Relaxed surfaces of Sc3Al5O12 (Ia-3d)

Miller indices refer to the conventional cell with roughly a = 11.6 Å. A slab's termination, or an adsorbate's site, needn't be the most stable one. Unless it was free, the lattice is the bulk crystal's, which may come from another functional.

A (100) slab (40 Al, 96 O and 24 Sc atoms), relaxed in r2SCAN with the first 68 atoms held:
160
Lattice="11.6698 0 0 0 11.6698 0 0 0 26.5698" pbc="T T F"
O 9.91 0.319 11.187
O 1.759 5.516 11.187
O 7.594 6.154 11.187
O 4.075 11.351 11.187
O 0.639 1.759 11.507
O 11.031 4.075 11.507
O 5.196 7.594 11.507
O 6.474 9.91 11.507
Al 0 0 11.826
Al 5.835 0 11.826
Sc 2.917 1.459 11.826
Al 8.752 1.459 11.826
Al 2.917 4.376 11.826
Sc 8.752 4.376 11.826
Al 0 5.835 11.826
Al 5.835 5.835 11.826
Sc 2.917 7.294 11.826
Al 8.752 7.294 11.826
Al 2.917 10.211 11.826
Sc 8.752 10.211 11.826
O 5.196 1.759 12.145
O 6.474 4.075 12.145
O 0.639 7.594 12.145
O 11.031 9.91 12.145
O 7.594 0.319 12.465
O 4.075 5.516 12.465
O 9.91 6.154 12.465
O 1.759 11.351 12.465
O 9.391 2.598 12.984
O 2.279 3.236 12.984
O 8.114 8.433 12.984
O 3.556 9.071 12.984
Sc 0 2.917 13.285
Al 5.835 2.917 13.285
Al 0 8.752 13.285
Sc 5.835 8.752 13.285
O 11.351 0.639 13.586
O 0.319 5.196 13.586
O 6.154 6.474 13.586
O 5.516 11.031 13.586
O 3.236 1.158 14.105
O 8.433 4.677 14.105
O 2.598 6.993 14.105
O 9.071 10.512 14.105
O 6.993 2.279 14.425
O 4.677 3.556 14.425
O 10.512 8.114 14.425
O 1.158 9.391 14.425
Sc 1.459 0 14.744
Al 4.376 0 14.744
Sc 7.294 0 14.744
Al 10.211 0 14.744
Al 2.917 2.917 14.744
Al 8.752 2.917 14.744
Al 1.459 5.835 14.744
Sc 4.376 5.835 14.744
Al 7.294 5.835 14.744
Sc 10.211 5.835 14.744
Al 2.917 8.752 14.744
Al 8.752 8.752 14.744
O 1.158 2.279 15.063
O 10.512 3.556 15.063
O 4.677 8.114 15.063
O 6.993 9.391 15.063
O 9.071 1.158 15.382
O 2.598 4.677 15.382
O 8.433 6.993 15.382
O 3.236 10.512 15.382
O 0.058 0.852 7.686
Sc 0 2.917 7.675
O 11.612 4.983 7.686
O 5.658 6.185 7.722
O 6.012 11.32 7.722
Al 0 8.752 7.754
O 10.057 7.589 7.926
O 1.612 9.916 7.926
O 8.547 1.31 8.317
O 3.123 4.525 8.317
O 1.139 7.662 8.454
O 10.531 9.843 8.454
Al 10.417 5.963 8.58
Al 1.253 11.542 8.58
Al 7.297 0.13 8.729
O 4.686 2.181 8.716
O 6.984 3.654 8.716
Al 4.373 5.704 8.729
Sc 4.611 0.093 8.938
O 2.582 0.934 8.936
O 9.088 4.901 8.936
Sc 7.058 5.742 8.938
Sc 10.157 0.171 9.028
Al 3.064 2.791 8.975
Al 8.606 3.044 8.975
Sc 1.513 5.664 9.028
Al 2.765 8.664 8.979
Al 8.905 8.841 8.979
O 10.44 2.594 9.18
O 1.23 3.241 9.18
O 7.266 8.103 9.242
O 4.404 9.402 9.242
O 3.249 6.93 9.413
O 8.421 10.574 9.413
O 6.311 0.662 10.122
O 5.359 5.172 10.122
O 11.324 6.371 10.069
O 0.346 11.134 10.069
Sc 5.835 2.917 10.166
Al 5.835 8.752 10.163
Al 0 2.917 10.398
Sc 0 8.752 10.51
O 8.278 2.71 10.709
O 3.391 3.125 10.709
O 9.516 8.459 10.679
O 2.154 9.046 10.679
O 5.553 0.655 15.8
O 6.117 5.18 15.8
O 0.229 6.319 15.9
O 11.441 11.186 15.9
Sc 5.835 2.917 16.218
Al 5.835 8.752 16.152
Al 0 2.917 16.326
O 2.296 8.399 16.55
Sc 0 8.752 16.506
O 9.374 9.106 16.55
O 3.527 2.575 16.626
O 8.143 3.26 16.626
O 4.038 6.132 17.097
O 7.632 11.372 17.097
O 10.858 1.762 17.361
O 0.812 4.073 17.361
O 6.121 7.553 17.357
O 5.548 9.952 17.357
Al 5.803 0.05 17.451
Sc 8.823 1.397 17.505
Sc 2.847 4.437 17.505
Al 5.866 5.785 17.451
Al 11.624 0.056 17.662
Al 0.045 5.779 17.662
Sc 8.944 7.263 17.691
Sc 2.725 10.242 17.691
O 1.723 0.658 17.774
O 9.947 5.177 17.774
Al 2.921 7.335 17.821
Al 8.749 10.17 17.821
O 6.296 1.662 17.932
O 5.374 4.173 17.932
O 10.932 7.467 17.911
O 0.738 10.037 17.911
Al 3.271 1.52 18.118
Al 8.399 4.315 18.118
O 4.161 0.014 18.204
O 7.508 5.821 18.204
O 1.752 6.134 18.317
O 9.918 11.371 18.317
O 3.762 8.537 18.821
O 7.908 8.967 18.821
Sc 5.835 8.752 18.857
Al 5.835 2.917 19.061
O 4.052 2.553 19.336
O 7.618 3.282 19.336

A (110) slab (40 Al, 96 O and 24 Sc atoms), relaxed in r2SCAN:
160
Lattice="10.1063 0 0 -3.3688 9.5283 0 0 0 31.4035" pbc="T T F"
O 3.622 5.986 7.48
O 1.432 8.914 7.45
Al 4.66 7.266 7.741
O 4.271 8.971 7.724
O 0.416 0.157 7.956
O 7.047 4.352 8.028
Al 0.463 7.693 8.035
O 2.974 1.921 8.325
O -1.184 7.9 8.317
Al 6.034 0.088 8.417
Al 8.971 0.432 8.488
Sc -1.25 4.013 8.63
Sc 2.557 4.798 8.646
O 8.472 2.063 8.655
O 0.88 6.209 8.744
O 0.881 3.696 8.849
O 5.948 6.945 8.852
Sc 1.952 0.445 9.061
O 5.896 1.724 9.059
Al 4.249 2.194 9.435
Al -2.432 7.249 9.367
Sc 6.053 4.838 9.56
O 4.136 3.946 9.8
O 8.076 5.629 9.976
O 2.666 8.843 9.994
O 5.309 9.47 10.2
Al 0.757 3.017 10.447
O 2.671 5.975 10.493
Al 0.974 6.443 10.53
Sc 7.698 1.838 10.587
O -0.935 3.396 10.698
O 3.776 1.172 10.798
O 0.986 1.321 10.76
O -2.315 8.286 10.751
Sc 4.111 7.771 10.864
O 0.468 8.04 10.96
O 6.819 3.719 11.286
O 4.993 5.857 11.375
Al 1.596 9.422 11.491
O 1.933 3.611 11.597
Al 3.472 4.694 11.572
Al -1.649 4.805 11.634
Al 6.676 9.503 11.561
O 0.01 5.675 11.795
O 6.236 1.224 12.081
O 8.888 1.233 12.396
O 5.517 8.215 12.405
O 2.869 8.251 12.442
Sc 2.55 1.73 12.476
Al 5.905 2.888 12.545
Sc -0.868 7.759 12.485
O 4.238 3.364 12.58
O 7.641 6.147 12.625
Al 5.945 6.537 12.661
O -2.178 9.471 12.996
O 0.473 9.523 13.026
O 2.914 5.431 13.235
O -1.241 4.058 13.331
Al -0.824 2.387 13.644
Sc 0.839 4.773 13.679
Al 2.546 7.081 13.699
Sc 4.235 9.504 13.708
O 0.873 2.615 13.966
O 0.866 6.889 14.065
O 6.298 3.388 14.175
O 5.546 5.974 14.262
Al 4.227 0.556 14.632
O 3.279 2.03 14.628
Al -2.508 8.916 14.632
Sc 4.236 4.089 14.652
Sc 7.637 5.359 14.695
O -1.546 7.466 14.69
O 8.35 1.629 14.913
O 5.941 0.758 14.972
O 3.518 7.802 14.953
O 5.909 8.681 15.061
O 2.186 4.197 15.478
O -0.443 5.318 15.53
Al 6.766 2.335 15.665
Al 1.707 2.376 15.671
Al 0.022 7.14 15.733
Al 5.082 7.099 15.738
O 1.241 0.554 15.873
O 0.502 8.961 15.926
O 7.593 3.917 16.342
O 4.256 5.522 16.431
O 5.203 3.037 16.45
O 6.666 6.393 16.491
Sc 9.321 0.595 16.709
O 0.139 2.702 16.714
Al -0.823 4.152 16.771
Al 2.542 5.32 16.771
O 1.595 6.794 16.775
Sc 2.552 8.853 16.752
O 7.231 1.21 17.141
O 4.614 8.152 17.229
O 2.551 2.125 17.338
O -0.811 7.379 17.438
Sc 2.524 0.009 17.724
Al 4.23 2.316 17.705
Sc 5.92 4.74 17.696
Al -2.508 7.151 17.76
O -2.925 8.822 18.072
O 4.598 0.667 18.168
O -0.494 4.707 18.407
O 2.157 4.758 18.378
Al 7.63 1.772 18.743
O 9.326 1.382 18.778
O 2.554 8.128 18.824
Sc 0.816 2.995 18.918
Sc 0.866 6.494 18.927
Al 4.221 7.652 18.858
O 4.553 3.486 18.962
O 7.201 3.451 18.999
O 7.203 5.997 19.007
O 4.551 5.988 19.322
O 1.694 0.911 19.609
Al 0.035 0.041 19.77
Al 8.361 4.739 19.843
O 0.249 8.375 19.807
Al 1.787 9.458 19.831
Al 3.281 4.658 19.913
O 6.678 1.093 20.028
O 5.135 8.484 20.117
O 2.152 3.276 20.443
Sc 5.796 3.007 20.54
O 2.092 5.936 20.605
O -0.698 6.085 20.644
O -0.631 3.522 20.652
O -2.62 8.16 20.705
Sc 6.013 6.603 20.817
O 4.355 1.211 20.911
Al 2.658 1.679 20.873
Al -0.927 7.781 20.957
O 6.994 4.706 21.203
O 9.76 0.865 21.428
O 4.35 4.079 21.41
O 2.451 8.71 21.604
Sc 7.737 0.074 21.844
Al -0.747 2.485 22.036
Al 2.564 6.958 21.969
Sc 0.267 5.209 22.342
O 4.211 6.488 22.344
O 7.632 2.181 22.551
O -0.804 8.46 22.555
O 2.564 1.445 22.659
O 6.788 6.827 22.749
Sc 4.242 0.034 22.757
Sc -2.934 8.777 22.774
Al 7.287 5.196 22.915
Al 4.349 4.852 22.987
O 0.501 3.136 23.087
O 1.289 6.686 23.078
Al 2.147 2.929 23.369
O -1.268 4.922 23.448
O 5.363 9.116 23.375
Al 6.344 2.502 23.663
O 5.955 4.207 23.679
O 5.306 1.222 23.923
O 3.116 4.15 23.953

A (100) slab (40 Al, 96 O and 24 Sc atoms), relaxed in r2SCAN with the first 64 atoms held:
160
Lattice="11.6698 0 0 0 11.6698 0 0 0 26.2691" pbc="T T F"
O 1.759 0.319 11.187
O 9.91 5.516 11.187
O 4.075 6.154 11.187
O 7.594 11.351 11.187
O 11.031 1.759 11.507
O 0.639 4.075 11.507
O 6.474 7.594 11.507
O 5.196 9.91 11.507
Al 0 0 11.826
Al 5.835 0 11.826
Al 2.917 1.459 11.826
Sc 8.752 1.459 11.826
Sc 2.917 4.376 11.826
Al 8.752 4.376 11.826
Al 0 5.835 11.826
Al 5.835 5.835 11.826
Al 2.917 7.294 11.826
Sc 8.752 7.294 11.826
Sc 2.917 10.211 11.826
Al 8.752 10.211 11.826
O 6.474 1.759 12.145
O 5.196 4.075 12.145
O 11.031 7.594 12.145
O 0.639 9.91 12.145
O 4.075 0.319 12.465
O 7.594 5.516 12.465
O 1.759 6.154 12.465
O 9.91 11.351 12.465
O 2.279 2.598 12.984
O 9.391 3.236 12.984
O 3.556 8.433 12.984
O 8.114 9.071 12.984
Sc 0 2.917 13.285
Al 5.835 2.917 13.285
Al 0 8.752 13.285
Sc 5.835 8.752 13.285
O 0.319 0.639 13.586
O 11.351 5.196 13.586
O 5.516 6.474 13.586
O 6.154 11.031 13.586
O 8.433 1.158 14.105
O 3.236 4.677 14.105
O 9.071 6.993 14.105
O 2.598 10.512 14.105
O 4.677 2.279 14.425
O 6.993 3.556 14.425
O 1.158 8.114 14.425
O 10.512 9.391 14.425
Al 1.459 0 14.744
Sc 4.376 0 14.744
Al 7.294 0 14.744
Sc 10.211 0 14.744
Al 2.917 2.917 14.744
Al 8.752 2.917 14.744
Sc 1.459 5.835 14.744
Al 4.376 5.835 14.744
Sc 7.294 5.835 14.744
Al 10.211 5.835 14.744
Al 2.917 8.752 14.744
Al 8.752 8.752 14.744
O 10.512 2.279 15.063
O 1.158 3.556 15.063
O 6.993 8.114 15.063
O 4.677 9.391 15.063
Al 5.835 2.917 7.168
Al 0 8.752 7.168
O 11.408 0.879 7.736
Sc 0 2.917 7.698
O 0.262 4.956 7.736
O 6.097 6.714 7.736
Sc 5.835 8.752 7.698
O 5.573 10.791 7.736
O 3.178 1.19 8.304
O 8.492 4.645 8.304
O 2.657 7.024 8.304
O 9.013 10.48 8.304
O 6.977 2.255 8.466
O 4.692 3.579 8.466
O 10.527 8.09 8.466
O 1.142 9.414 8.466
Al 10.225 0.023 8.742
Al 1.445 5.812 8.742
Al 7.28 5.858 8.742
Al 4.39 11.647 8.742
Sc 1.458 0.022 9.033
Al 3.092 2.881 9.022
Al 8.578 2.954 9.022
Sc 10.212 5.812 9.033
Sc 4.377 5.857 9.033
Al 2.743 8.716 9.022
Al 8.926 8.789 9.022
Sc 7.293 11.647 9.033
O 1.238 2.476 9.189
O 10.432 3.359 9.189
O 4.597 8.311 9.189
O 7.073 9.194 9.189
O 9.026 1.169 9.366
O 2.644 4.666 9.366
O 8.478 7.004 9.366
O 3.191 10.501 9.366
O 5.505 0.595 9.986
O 6.165 5.24 9.986
O 0.33 6.43 9.986
O 11.339 11.075 9.986
Al 0 2.917 10.414
Sc 5.835 2.917 10.396
Sc 0 8.752 10.396
Al 5.835 8.752 10.414
O 3.62 2.596 10.686
O 8.05 3.239 10.686
O 2.215 8.431 10.686
O 9.454 9.074 10.686
O 2.659 1.122 15.295
O 9.011 4.712 15.295
O 3.176 6.957 15.295
O 8.494 10.547 15.295
O 6.114 0.653 15.811
O 5.556 5.182 15.811
O 11.391 6.488 15.811
O 0.279 11.017 15.811
Al 0 2.917 16.294
Al 5.835 8.752 16.294
Sc 5.835 2.917 16.431
Sc 0 8.752 16.431
O 8.136 2.543 16.462
O 3.534 3.291 16.462
O 9.369 8.378 16.462
O 2.301 9.126 16.462
O 9.996 0.465 17.165
O 0.741 1.66 17.193
O 10.929 4.175 17.193
O 1.674 5.37 17.165
O 7.509 6.3 17.165
O 5.094 7.494 17.193
O 6.576 10.01 17.193
O 4.161 11.205 17.165
Al 5.934 0.024 17.526
Al 5.736 5.811 17.526
Al 11.571 5.859 17.526
Al 0.099 11.645 17.526
Sc 2.864 1.462 17.664
Sc 8.806 4.373 17.664
Sc 2.971 7.296 17.664
Sc 8.699 10.208 17.664
Al 8.716 1.539 17.817
Al 2.954 4.296 17.817
Al 8.789 7.374 17.817
Al 2.881 10.131 17.817
O 5.115 1.653 17.899
O 6.555 4.182 17.899
O 0.72 7.488 17.899
O 10.95 10.017 17.899
O 7.578 0.303 18.25
O 4.091 5.532 18.25
O 9.926 6.138 18.25
O 1.743 11.367 18.25
O 9.141 2.861 18.86
O 2.528 2.974 18.86
O 8.363 8.696 18.86
O 3.306 8.809 18.86
